Relaxed structures from a DFT study of N at the coincidence interface of Ir(111) with two sheets of graphene

They can include metastable forms and reference structures, such as a clean host or a free molecule. Learned potentials proposed many of the starting structures, and made any amorphous part.

A periodic cell (C64Ir78N), relaxed in r2SCAN+rVV10 with the first 45 atoms held:
143
Lattice="9.4881 2.3477 0 -6.7772 7.0431 0 0 0 21.2201" pbc="T T T"
C 3.05 2.923 15.639
C 5.421 3.511 15.639
C 4.066 3.901 15.63
C 3.727 5.27 15.639
C 1.017 0.967 15.684
C 3.389 1.554 15.655
C 5.76 2.142 15.655
C 0.678 2.336 15.676
C -0.678 2.728 15.681
C 8.132 2.728 15.684
C 1.695 3.314 15.655
C -1.017 4.097 15.677
C 7.792 4.097 15.676
C -2.373 4.488 15.678
C 6.437 4.489 15.655
C 1.356 4.683 15.658
C 0 5.075 15.678
C 2.372 5.661 15.655
C -2.712 5.858 15.677
C 6.098 5.858 15.658
C -4.067 6.249 15.681
C 4.743 6.248 15.655
C -0.339 6.445 15.677
C -1.695 6.837 15.678
C 2.033 7.031 15.676
C 0.677 7.423 15.681
C -4.405 7.619 15.676
C 4.404 7.618 15.676
C 3.049 8.009 15.684
C -2.033 8.207 15.658
C 0.338 8.793 15.676
C 2.71 9.379 15.696
Ir -1.356 2.334 19.129
Ir 1.353 2.339 19.13
Ir 4.063 2.337 19.133
Ir 6.775 2.333 19.13
Ir -2.71 4.682 19.129
Ir 0 4.686 19.129
Ir 2.712 4.686 19.133
Ir 5.422 4.681 19.133
Ir -4.069 7.033 19.129
Ir -1.358 7.031 19.129
Ir 1.357 7.033 19.129
Ir 4.069 7.032 19.13
Ir 2.71 9.379 19.128
Ir -0.003 1.551 0.08
Ir 2.708 1.552 0.077
Ir 5.42 1.554 0.077
Ir -1.358 3.901 0.074
Ir 1.353 3.901 0.075
Ir 4.063 3.901 0.078
Ir 6.776 3.9 0.076
Ir -5.426 6.248 0.079
Ir -2.714 6.248 0.075
Ir 0 6.25 0.078
Ir 2.708 6.251 0.08
Ir 5.418 6.25 0.079
Ir 1.355 8.597 0.079
Ir 1.353 0.769 2.276
Ir -2.713 3.118 2.272
Ir -0.005 3.118 2.273
Ir 2.708 3.117 2.275
Ir 5.418 3.117 2.275
Ir 8.128 3.12 2.276
Ir -4.066 5.464 2.276
Ir -1.359 5.464 2.272
Ir 1.349 5.462 2.276
Ir 4.063 5.464 2.275
Ir -2.714 7.812 2.274
Ir -0.004 7.813 2.276
Ir 2.708 7.812 2.279
Ir -1.359 2.323 4.495
Ir 1.353 2.332 4.497
Ir 4.062 2.331 4.502
Ir 6.771 2.328 4.499
Ir -2.722 4.683 4.494
Ir 0.003 4.684 4.495
Ir 2.711 4.679 4.498
Ir 5.418 4.677 4.496
Ir -4.073 7.031 4.499
Ir -1.36 7.028 4.498
Ir 1.352 7.029 4.503
Ir 4.058 7.026 4.502
Ir 2.709 9.372 4.503
Ir -1.361 3.895 6.65
Ir 5.413 1.542 6.697
Ir -0.014 1.558 6.703
Ir 2.703 1.553 6.696
Ir 1.343 3.899 6.702
Ir 4.067 3.895 6.695
Ir 6.779 3.899 6.698
Ir -5.428 6.247 6.69
Ir -2.717 6.233 6.701
Ir -0.01 6.229 6.705
Ir 2.71 6.24 6.691
Ir 5.428 6.246 6.7
Ir 1.346 8.586 6.689
Ir 1.354 0.763 8.872
Ir -2.786 3.063 8.909
Ir 0.07 3.076 8.915
Ir 2.712 3.116 8.874
Ir 5.415 3.105 8.874
Ir 8.128 3.061 8.855
Ir -4.123 5.48 8.859
Ir -1.371 5.537 8.913
Ir 1.392 5.488 8.861
Ir 4.058 5.454 8.877
Ir -2.725 7.809 8.873
Ir -0.012 7.811 8.875
Ir 2.701 7.807 8.866
N -1.364 3.888 9.919
C 0.08 0.098 12.399
C 2.451 0.684 12.374
C 4.825 1.271 12.364
C -0.259 1.467 12.431
C 7.197 1.858 12.383
C 2.112 2.054 12.379
C 0.757 2.446 12.428
C 4.486 2.64 12.35
C 3.129 3.031 12.355
C 6.859 3.227 12.398
C -3.307 3.617 12.438
C 5.503 3.618 12.371
C 2.791 4.401 12.36
C 1.435 4.792 12.4
C -3.646 4.988 12.408
C 5.165 4.988 12.381
C -5.002 5.38 12.378
C 3.809 5.38 12.353
C -2.629 5.966 12.419
C 1.098 6.163 12.395
C -0.258 6.552 12.414
C -5.342 6.75 12.383
C 3.47 6.75 12.367
C 2.114 7.141 12.375
C -2.969 7.335 12.373
C -0.597 7.922 12.377
C 1.776 8.51 12.389
C -1.614 1.858 12.451
C -1.953 3.227 12.496
C 0.419 3.815 12.461
C -0.935 4.206 12.511
C -1.274 5.575 12.463

A periodic cell (C64Ir78N), relaxed in r2SCAN+rVV10 with the first 45 atoms held:
143
Lattice="9.4881 2.3477 0 -6.7772 7.0431 0 0 0 21.2201" pbc="T T T"
C 3.05 2.923 15.639
C 5.421 3.511 15.639
C 4.066 3.901 15.63
C 3.727 5.27 15.639
C 1.017 0.967 15.684
C 3.389 1.554 15.655
C 5.76 2.142 15.655
C 0.678 2.336 15.676
C -0.678 2.728 15.681
C 8.132 2.728 15.684
C 1.695 3.314 15.655
C -1.017 4.097 15.677
C 7.792 4.097 15.676
C -2.373 4.488 15.678
C 6.437 4.489 15.655
C 1.356 4.683 15.658
C 0 5.075 15.678
C 2.372 5.661 15.655
C -2.712 5.858 15.677
C 6.098 5.858 15.658
C -4.067 6.249 15.681
C 4.743 6.248 15.655
C -0.339 6.445 15.677
C -1.695 6.837 15.678
C 2.033 7.031 15.676
C 0.677 7.423 15.681
C -4.405 7.619 15.676
C 4.404 7.618 15.676
C 3.049 8.009 15.684
C -2.033 8.207 15.658
C 0.338 8.793 15.676
C 2.71 9.379 15.696
Ir -1.356 2.334 19.129
Ir 1.353 2.339 19.13
Ir 4.063 2.337 19.133
Ir 6.775 2.333 19.13
Ir -2.71 4.682 19.129
Ir 0 4.686 19.129
Ir 2.712 4.686 19.133
Ir 5.422 4.681 19.133
Ir -4.069 7.033 19.129
Ir -1.358 7.031 19.129
Ir 1.357 7.033 19.129
Ir 4.069 7.032 19.13
Ir 2.71 9.379 19.128
Ir -0.002 1.555 0.076
Ir 2.709 1.557 0.083
Ir 5.419 1.554 0.077
Ir -1.357 3.901 0.076
Ir 1.355 3.904 0.077
Ir 4.065 3.903 0.079
Ir 6.774 3.901 0.083
Ir 2.712 6.25 0.083
Ir 5.421 6.249 0.077
Ir -5.423 6.25 0.076
Ir -2.713 6.25 0.076
Ir -0.001 6.251 0.076
Ir 1.354 8.597 0.076
Ir 1.352 0.77 2.278
Ir -2.707 3.12 2.28
Ir -0.001 3.119 2.273
Ir 2.704 3.118 2.278
Ir 5.425 3.115 2.278
Ir 8.135 3.118 2.278
Ir -4.067 5.468 2.273
Ir -1.356 5.467 2.277
Ir 1.352 5.472 2.28
Ir 4.067 5.473 2.277
Ir -2.714 7.81 2.28
Ir 0 7.815 2.274
Ir 2.71 7.818 2.278
Ir -1.361 2.336 4.507
Ir 1.359 2.333 4.507
Ir 4.076 2.34 4.485
Ir 6.776 2.34 4.507
Ir -2.712 4.683 4.501
Ir -0.001 4.682 4.502
Ir 2.709 4.671 4.486
Ir 5.411 4.69 4.485
Ir -4.064 7.033 4.506
Ir -1.356 7.03 4.501
Ir 1.356 7.026 4.507
Ir 4.061 7.028 4.508
Ir 2.71 9.378 4.502
Ir -0.002 1.545 6.695
Ir 2.701 1.55 6.708
Ir 5.424 1.556 6.697
Ir -1.36 3.896 6.699
Ir 1.357 3.895 6.697
Ir 4.065 3.899 6.685
Ir 6.783 3.893 6.708
Ir 0.004 6.247 6.699
Ir 5.416 6.248 6.697
Ir -5.428 6.252 6.695
Ir -2.714 6.252 6.699
Ir 2.713 6.257 6.709
Ir 1.361 8.598 6.694
Ir -2.716 3.108 8.87
Ir 2.712 3.115 8.864
Ir 5.421 3.119 8.865
Ir -0.005 3.178 8.865
Ir -4.013 5.439 8.866
Ir -1.358 5.465 8.875
Ir 1.363 5.468 8.87
Ir 4.063 5.466 8.865
Ir -2.719 7.821 8.869
Ir -0.052 7.779 8.866
Ir 1.443 0.835 8.961
Ir 8.03 3.161 8.96
Ir 2.721 7.705 8.961
N 2.709 9.379 9.905
C 4.411 2.542 12.339
C 3.054 2.933 12.342
C -3.383 3.521 12.348
C 5.428 3.52 12.342
C 2.716 4.304 12.339
C 1.361 4.695 12.349
C 5.089 4.891 12.339
C 3.733 5.283 12.342
C -1.35 5.477 12.345
C -2.028 8.216 12.348
C -1.687 1.759 12.416
C 2.037 1.955 12.391
C 0.681 2.346 12.412
C -2.027 3.129 12.367
C 6.784 3.129 12.391
C 0.344 3.716 12.364
C -1.011 4.107 12.361
C -3.722 4.891 12.364
C -5.078 5.284 12.412
C -2.706 5.869 12.36
C 1.022 6.065 12.368
C -0.333 6.456 12.361
C 3.394 6.653 12.391
C 2.038 7.044 12.416
C -3.045 7.238 12.367
C -4.401 7.628 12.415
C -0.671 7.825 12.364
C 0.346 8.802 12.412
C -0.334 1.369 12.469
C -5.416 6.651 12.469
C -6.772 7.042 12.5
C 1.699 8.411 12.47

A periodic cell (C64Ir77N), relaxed in r2SCAN+rVV10 with the first 45 atoms held:
142
Lattice="9.4881 2.3477 0 -6.7772 7.0431 0 0 0 21.2201" pbc="T T T"
C 3.05 2.923 15.639
C 5.421 3.511 15.639
C 4.066 3.901 15.63
C 3.727 5.27 15.639
C 1.017 0.967 15.684
C 3.389 1.554 15.655
C 5.76 2.142 15.655
C 0.678 2.336 15.676
C -0.678 2.728 15.681
C 8.132 2.728 15.684
C 1.695 3.314 15.655
C -1.017 4.097 15.677
C 7.792 4.097 15.676
C -2.373 4.488 15.678
C 6.437 4.489 15.655
C 1.356 4.683 15.658
C 0 5.075 15.678
C 2.372 5.661 15.655
C -2.712 5.858 15.677
C 6.098 5.858 15.658
C -4.067 6.249 15.681
C 4.743 6.248 15.655
C -0.339 6.445 15.677
C -1.695 6.837 15.678
C 2.033 7.031 15.676
C 0.677 7.423 15.681
C -4.405 7.619 15.676
C 4.404 7.618 15.676
C 3.049 8.009 15.684
C -2.033 8.207 15.658
C 0.338 8.793 15.676
C 2.71 9.379 15.696
Ir -1.356 2.334 19.129
Ir 1.353 2.339 19.13
Ir 4.063 2.337 19.133
Ir 6.775 2.333 19.13
Ir -2.71 4.682 19.129
Ir 0 4.686 19.129
Ir 2.712 4.686 19.133
Ir 5.422 4.681 19.133
Ir -4.069 7.033 19.129
Ir -1.358 7.031 19.129
Ir 1.357 7.033 19.129
Ir 4.069 7.032 19.13
Ir 2.71 9.379 19.128
Ir 0.001 1.558 0.075
Ir 2.713 1.561 0.087
Ir 5.42 1.557 0.086
Ir -1.355 3.904 0.075
Ir 1.358 3.908 0.077
Ir 4.069 3.903 0.086
Ir 6.776 3.901 0.08
Ir -5.422 6.253 0.072
Ir -2.712 6.253 0.076
Ir 0 6.254 0.078
Ir 2.712 6.253 0.075
Ir 5.422 6.251 0.079
Ir 1.353 8.602 0.079
Ir 1.357 0.775 2.274
Ir -2.707 3.126 2.276
Ir 0.003 3.124 2.274
Ir 2.712 3.131 2.288
Ir 5.431 3.122 2.29
Ir 8.141 3.124 2.275
Ir -4.067 5.473 2.275
Ir -1.354 5.473 2.277
Ir 1.357 5.474 2.276
Ir 4.066 5.477 2.274
Ir -2.719 7.813 2.283
Ir 0.003 7.818 2.276
Ir 2.712 7.821 2.277
Ir -1.36 2.345 4.492
Ir 1.353 2.342 4.504
Ir 4.067 2.343 4.512
Ir 6.775 2.341 4.505
Ir -2.71 4.69 4.501
Ir 0.002 4.692 4.505
Ir 2.71 4.688 4.498
Ir 5.419 4.687 4.501
Ir -4.055 7.041 4.494
Ir -1.347 7.036 4.498
Ir 1.358 7.04 4.506
Ir 4.063 7.033 4.5
Ir 2.708 9.383 4.499
Ir -0.01 1.532 6.696
Ir 2.697 1.544 6.711
Ir 5.428 1.563 6.68
Ir -1.359 3.914 6.697
Ir 1.357 3.9 6.688
Ir 4.06 3.905 6.689
Ir 6.779 3.915 6.685
Ir -5.443 6.238 6.673
Ir -2.72 6.252 6.709
Ir 0.026 6.272 6.713
Ir 2.712 6.29 6.746
Ir 5.391 6.266 6.699
Ir 1.392 8.596 6.747
Ir 8.087 3.176 8.839
Ir 4.064 5.407 8.843
Ir 1.346 5.451 8.844
Ir -0.01 7.829 8.848
Ir 1.347 0.832 8.893
Ir -2.716 3.126 8.874
Ir 0.015 3.131 8.87
Ir 2.71 3.149 8.88
Ir 5.437 3.145 8.866
Ir -4.01 5.433 8.9
Ir -1.327 5.501 8.886
Ir -2.634 7.855 8.853
N -5.24 6.356 9.895
C 4.461 2.451 12.342
C 3.105 2.842 12.349
C 6.834 3.038 12.348
C 5.478 3.429 12.331
C 0.395 3.624 12.345
C -0.961 4.016 12.345
C 2.767 4.212 12.332
C 1.412 4.603 12.331
C 5.14 4.799 12.346
C 3.784 5.191 12.344
C -1.3 5.386 12.339
C 1.074 5.974 12.326
C -0.282 6.364 12.331
C -0.621 7.733 12.333
C 0.397 8.712 12.348
C -0.282 1.275 12.403
C 2.089 1.863 12.402
C 0.734 2.255 12.388
C -1.977 3.038 12.35
C 7.851 4.015 12.362
C -3.673 4.799 12.414
C -2.656 5.777 12.389
C 6.155 5.777 12.364
C 3.446 6.561 12.393
C 2.091 6.952 12.367
C -2.995 7.147 12.4
C -1.978 8.125 12.351
C 1.753 8.321 12.389
C 2.767 9.298 12.448
C -5.365 6.559 12.489
C -4.35 7.538 12.456
C 4.462 7.537 12.463

A periodic cell (C64Ir78N), relaxed in r2SCAN+rVV10 with the first 45 atoms held:
143
Lattice="9.4881 2.3477 0 -6.7772 7.0431 0 0 0 21.2201" pbc="T T T"
C 3.05 2.923 15.639
C 5.421 3.511 15.639
C 4.066 3.901 15.63
C 3.727 5.27 15.639
C 1.017 0.967 15.684
C 3.389 1.554 15.655
C 5.76 2.142 15.655
C 0.678 2.336 15.676
C -0.678 2.728 15.681
C 8.132 2.728 15.684
C 1.695 3.314 15.655
C -1.017 4.097 15.677
C 7.792 4.097 15.676
C -2.373 4.488 15.678
C 6.437 4.489 15.655
C 1.356 4.683 15.658
C 0 5.075 15.678
C 2.372 5.661 15.655
C -2.712 5.858 15.677
C 6.098 5.858 15.658
C -4.067 6.249 15.681
C 4.743 6.248 15.655
C -0.339 6.445 15.677
C -1.695 6.837 15.678
C 2.033 7.031 15.676
C 0.677 7.423 15.681
C -4.405 7.619 15.676
C 4.404 7.618 15.676
C 3.049 8.009 15.684
C -2.033 8.207 15.658
C 0.338 8.793 15.676
C 2.71 9.379 15.696
Ir -1.356 2.334 19.129
Ir 1.353 2.339 19.13
Ir 4.063 2.337 19.133
Ir 6.775 2.333 19.13
Ir -2.71 4.682 19.129
Ir 0 4.686 19.129
Ir 2.712 4.686 19.133
Ir 5.422 4.681 19.133
Ir -4.069 7.033 19.129
Ir -1.358 7.031 19.129
Ir 1.357 7.033 19.129
Ir 4.069 7.032 19.13
Ir 2.71 9.379 19.128
Ir 0 1.552 0.082
Ir 2.708 1.552 0.077
Ir 5.42 1.553 0.077
Ir -1.358 3.901 0.074
Ir 1.354 3.902 0.075
Ir 4.064 3.902 0.077
Ir 6.777 3.901 0.077
Ir -2.716 6.249 0.081
Ir -5.424 6.25 0.078
Ir -0.002 6.251 0.074
Ir 2.71 6.253 0.082
Ir 5.419 6.25 0.076
Ir 1.355 8.598 0.077
Ir 1.355 0.777 2.277
Ir -2.712 3.119 2.272
Ir -0.002 3.122 2.275
Ir 2.709 3.119 2.272
Ir 5.42 3.118 2.276
Ir 8.128 3.123 2.28
Ir -4.064 5.462 2.276
Ir -1.355 5.465 2.275
Ir 1.351 5.465 2.275
Ir 4.062 5.462 2.279
Ir -2.708 7.814 2.279
Ir -0.002 7.813 2.272
Ir 2.703 7.812 2.277
Ir -1.356 2.329 4.504
Ir 1.349 2.331 4.505
Ir 4.063 2.334 4.499
Ir 6.774 2.333 4.5
Ir -2.714 4.686 4.504
Ir -0.002 4.682 4.499
Ir 2.712 4.685 4.503
Ir 5.42 4.681 4.499
Ir -4.077 7.036 4.485
Ir -1.362 7.03 4.504
Ir 1.358 7.027 4.504
Ir 4.074 7.034 4.484
Ir 2.707 9.365 4.484
Ir 5.415 1.547 6.697
Ir 0.001 1.559 6.703
Ir 2.704 1.552 6.695
Ir -1.352 3.901 6.691
Ir 1.348 3.903 6.692
Ir 4.061 3.903 6.697
Ir 6.779 3.898 6.697
Ir -5.424 6.245 6.682
Ir -2.707 6.239 6.706
Ir -0.004 6.24 6.692
Ir 2.699 6.243 6.705
Ir 5.422 6.249 6.693
Ir 1.354 8.588 6.694
Ir 1.353 0.766 8.859
Ir -2.762 3.082 8.863
Ir 2.764 3.091 8.866
Ir 5.418 3.118 8.873
Ir 8.141 3.118 8.864
Ir -4.072 5.461 8.862
Ir 4.056 5.473 8.868
Ir -2.72 7.8 8.869
Ir 2.705 7.811 8.859
Ir -0.01 7.873 8.862
Ir 0.012 2.999 8.951
Ir -1.466 5.51 8.956
Ir 1.444 5.533 8.955
N -0.005 4.678 9.879
C 5.444 3.584 12.348
C 0.021 0.063 12.402
C 2.392 0.651 12.382
C 4.766 1.237 12.365
C -0.317 1.433 12.42
C -1.673 1.823 12.403
C 7.139 1.823 12.384
C 2.054 2.02 12.398
C 0.699 2.411 12.442
C 4.427 2.606 12.35
C 3.07 2.998 12.373
C -2.011 3.194 12.415
C 6.8 3.193 12.371
C -3.367 3.585 12.375
C 2.731 4.367 12.397
C -3.706 4.955 12.38
C 5.105 4.954 12.351
C -5.062 5.346 12.377
C 3.748 5.346 12.365
C -1.334 5.541 12.447
C -2.689 5.932 12.403
C 1.039 6.128 12.441
C -0.317 6.519 12.434
C -5.401 6.716 12.391
C 3.41 6.716 12.383
C 2.055 7.106 12.407
C -3.028 7.302 12.375
C -0.655 7.888 12.385
C 1.716 8.476 12.399
C 0.361 3.78 12.484
C -0.996 4.171 12.474
C 1.378 4.758 12.46

A periodic cell (C64Ir78N), relaxed in r2SCAN+rVV10 with the first 45 atoms held:
143
Lattice="9.4881 2.3477 0 -6.7772 7.0431 0 0 0 21.2201" pbc="T T T"
C 3.05 2.923 15.639
C 5.421 3.511 15.639
C 4.066 3.901 15.63
C 3.727 5.27 15.639
C 1.017 0.967 15.684
C 3.389 1.554 15.655
C 5.76 2.142 15.655
C 0.678 2.336 15.676
C -0.678 2.728 15.681
C 8.132 2.728 15.684
C 1.695 3.314 15.655
C -1.017 4.097 15.677
C 7.792 4.097 15.676
C -2.373 4.488 15.678
C 6.437 4.489 15.655
C 1.356 4.683 15.658
C 0 5.075 15.678
C 2.372 5.661 15.655
C -2.712 5.858 15.677
C 6.098 5.858 15.658
C -4.067 6.249 15.681
C 4.743 6.248 15.655
C -0.339 6.445 15.677
C -1.695 6.837 15.678
C 2.033 7.031 15.676
C 0.677 7.423 15.681
C -4.405 7.619 15.676
C 4.404 7.618 15.676
C 3.049 8.009 15.684
C -2.033 8.207 15.658
C 0.338 8.793 15.676
C 2.71 9.379 15.696
Ir -1.356 2.334 19.129
Ir 1.353 2.339 19.13
Ir 4.063 2.337 19.133
Ir 6.775 2.333 19.13
Ir -2.71 4.682 19.129
Ir 0 4.686 19.129
Ir 2.712 4.686 19.133
Ir 5.422 4.681 19.133
Ir -4.069 7.033 19.129
Ir -1.358 7.031 19.129
Ir 1.357 7.033 19.129
Ir 4.069 7.032 19.13
Ir 2.71 9.379 19.128
Ir -0.001 1.552 0.076
Ir 2.708 1.553 0.077
Ir 5.42 1.552 0.076
Ir -1.357 3.901 0.074
Ir 1.354 3.903 0.083
Ir 4.063 3.901 0.078
Ir 6.775 3.899 0.076
Ir -5.424 6.247 0.078
Ir -2.714 6.248 0.076
Ir -0.001 6.25 0.076
Ir 2.709 6.25 0.078
Ir 5.417 6.248 0.083
Ir 1.356 8.595 0.083
Ir 1.353 0.769 2.274
Ir -2.711 3.115 2.276
Ir -0.005 3.115 2.277
Ir 2.706 3.112 2.28
Ir 5.42 3.116 2.273
Ir 8.13 3.119 2.277
Ir -4.064 5.464 2.28
Ir -1.358 5.463 2.272
Ir 1.347 5.462 2.277
Ir 4.068 5.46 2.277
Ir -2.713 7.811 2.277
Ir -0.005 7.816 2.28
Ir 2.71 7.818 2.278
Ir -1.358 2.331 4.5
Ir 1.355 2.334 4.505
Ir 4.064 2.331 4.5
Ir 6.775 2.326 4.505
Ir -2.719 4.68 4.505
Ir 0.001 4.676 4.506
Ir 2.717 4.683 4.485
Ir 5.418 4.683 4.504
Ir -4.07 7.027 4.501
Ir -1.359 7.025 4.501
Ir 1.351 7.014 4.485
Ir 4.053 7.033 4.485
Ir 2.704 9.371 4.506
Ir 5.422 1.547 6.697
Ir -0.009 1.55 6.694
Ir 2.705 1.552 6.697
Ir -1.362 3.887 6.695
Ir 1.341 3.891 6.712
Ir 4.065 3.898 6.694
Ir 6.779 3.897 6.691
Ir -5.43 6.242 6.696
Ir -2.718 6.238 6.698
Ir -0.003 6.236 6.697
Ir 2.706 6.24 6.684
Ir 5.423 6.234 6.705
Ir 1.354 8.597 6.704
Ir 1.407 0.736 8.863
Ir 2.703 3.119 8.87
Ir 5.368 3.077 8.864
Ir -4.077 5.446 8.868
Ir -1.367 5.518 8.866
Ir 1.351 5.459 8.864
Ir 4.06 5.46 8.863
Ir -2.716 7.806 8.873
Ir 0.004 7.81 8.868
Ir 2.704 7.807 8.861
Ir 8.141 2.999 8.951
Ir -2.82 3.154 8.956
Ir 0.089 3.177 8.967
N -1.36 2.324 9.893
C 4.81 1.299 12.349
C 4.472 2.669 12.346
C 3.115 3.06 12.344
C 2.776 4.429 12.343
C 3.794 5.408 12.344
C 0.066 0.127 12.432
C 2.437 0.713 12.375
C 7.183 1.887 12.402
C 2.098 2.081 12.379
C 0.742 2.471 12.429
C 6.844 3.256 12.437
C -3.322 3.647 12.414
C 5.489 3.647 12.38
C 0.404 3.842 12.405
C -0.952 4.233 12.426
C 1.421 4.82 12.358
C -3.661 5.017 12.378
C 5.15 5.017 12.378
C -5.018 5.408 12.371
C -1.29 5.603 12.371
C -2.646 5.995 12.368
C 1.083 6.19 12.355
C -0.273 6.582 12.357
C -5.356 6.778 12.391
C 3.455 6.778 12.36
C 2.099 7.17 12.366
C -2.984 7.364 12.351
C -0.611 7.952 12.359
C 1.761 8.539 12.405
C -0.272 1.494 12.477
C -1.629 1.886 12.492
C -1.968 3.257 12.471

A periodic cell (C64Ir78N), relaxed in r2SCAN+rVV10 with the first 45 atoms held:
143
Lattice="9.4881 2.3477 0 -6.7772 7.0431 0 0 0 21.2201" pbc="T T T"
C 3.05 2.923 15.639
C 5.421 3.511 15.639
C 4.066 3.901 15.63
C 3.727 5.27 15.639
C 1.017 0.967 15.684
C 3.389 1.554 15.655
C 5.76 2.142 15.655
C 0.678 2.336 15.676
C -0.678 2.728 15.681
C 8.132 2.728 15.684
C 1.695 3.314 15.655
C -1.017 4.097 15.677
C 7.792 4.097 15.676
C -2.373 4.488 15.678
C 6.437 4.489 15.655
C 1.356 4.683 15.658
C 0 5.075 15.678
C 2.372 5.661 15.655
C -2.712 5.858 15.677
C 6.098 5.858 15.658
C -4.067 6.249 15.681
C 4.743 6.248 15.655
C -0.339 6.445 15.677
C -1.695 6.837 15.678
C 2.033 7.031 15.676
C 0.677 7.423 15.681
C -4.405 7.619 15.676
C 4.404 7.618 15.676
C 3.049 8.009 15.684
C -2.033 8.207 15.658
C 0.338 8.793 15.676
C 2.71 9.379 15.696
Ir -1.356 2.334 19.129
Ir 1.353 2.339 19.13
Ir 4.063 2.337 19.133
Ir 6.775 2.333 19.13
Ir -2.71 4.682 19.129
Ir 0 4.686 19.129
Ir 2.712 4.686 19.133
Ir 5.422 4.681 19.133
Ir -4.069 7.033 19.129
Ir -1.358 7.031 19.129
Ir 1.357 7.033 19.129
Ir 4.069 7.032 19.13
Ir 2.71 9.379 19.128
Ir -0.004 1.554 0.076
Ir 2.707 1.554 0.076
Ir 5.418 1.554 0.076
Ir -1.361 3.901 0.082
Ir 1.351 3.904 0.075
Ir 4.064 3.905 0.084
Ir 6.773 3.902 0.078
Ir -5.424 6.249 0.083
Ir -2.715 6.249 0.076
Ir -0.004 6.25 0.076
Ir 2.709 6.252 0.077
Ir 5.419 6.251 0.078
Ir 1.353 8.598 0.077
Ir 1.35 0.775 2.277
Ir -2.711 3.115 2.277
Ir -0.002 3.119 2.276
Ir 2.703 3.118 2.276
Ir 5.414 3.115 2.28
Ir 8.128 3.119 2.274
Ir -4.07 5.473 2.277
Ir -1.356 5.468 2.279
Ir 1.35 5.467 2.272
Ir 4.055 5.466 2.277
Ir -2.716 7.815 2.273
Ir -0.005 7.815 2.277
Ir 2.703 7.819 2.28
Ir -1.363 2.34 4.505
Ir 1.349 2.336 4.5
Ir 4.063 2.338 4.505
Ir 6.771 2.335 4.5
Ir -2.728 4.691 4.484
Ir -0.011 4.684 4.505
Ir 2.709 4.681 4.505
Ir 5.425 4.688 4.485
Ir -4.077 7.028 4.507
Ir -1.363 7.031 4.5
Ir 1.349 7.03 4.501
Ir 4.058 7.019 4.485
Ir 2.706 9.373 4.506
Ir -0.002 1.556 6.692
Ir 2.697 1.557 6.695
Ir 5.411 1.558 6.698
Ir -1.359 3.894 6.703
Ir 1.345 3.893 6.693
Ir 4.047 3.897 6.708
Ir 6.771 3.905 6.694
Ir -2.724 6.249 6.697
Ir -0.012 6.244 6.698
Ir 2.704 6.242 6.696
Ir 5.413 6.247 6.684
Ir -5.427 6.257 6.709
Ir 1.352 8.595 6.697
Ir -2.72 3.119 8.862
Ir 5.406 3.128 8.869
Ir 8.073 3.085 8.861
Ir -4.077 5.464 8.863
Ir -1.37 5.455 8.869
Ir 1.339 5.526 8.864
Ir 4.056 5.464 8.863
Ir -2.665 7.788 8.866
Ir -0.012 7.815 8.873
Ir 2.708 7.814 8.867
Ir 1.356 0.654 8.959
Ir -0.114 3.163 8.952
Ir 2.791 3.185 8.963
N 1.34 2.33 9.891
C -3.222 3.499 12.348
C 5.249 4.868 12.346
C 3.893 5.26 12.35
C -1.527 1.738 12.401
C 4.571 2.521 12.38
C 3.216 2.911 12.427
C -1.867 3.107 12.381
C 6.945 3.108 12.367
C 5.588 3.499 12.352
C 0.504 3.695 12.448
C -0.849 4.085 12.399
C 2.877 4.281 12.391
C 1.521 4.672 12.399
C -3.561 4.87 12.354
C -4.917 5.262 12.368
C -1.189 5.455 12.359
C -2.545 5.848 12.359
C 1.183 6.042 12.361
C -0.172 6.434 12.358
C -5.255 6.631 12.413
C 3.555 6.631 12.355
C -6.611 7.022 12.423
C 2.2 7.022 12.361
C -2.884 7.217 12.382
C -4.239 7.61 12.436
C -0.511 7.803 12.353
C -1.867 8.195 12.371
C 1.862 8.391 12.381
C 0.506 8.782 12.368
C -0.172 1.347 12.455
C 2.2 1.934 12.484
C 0.844 2.325 12.492
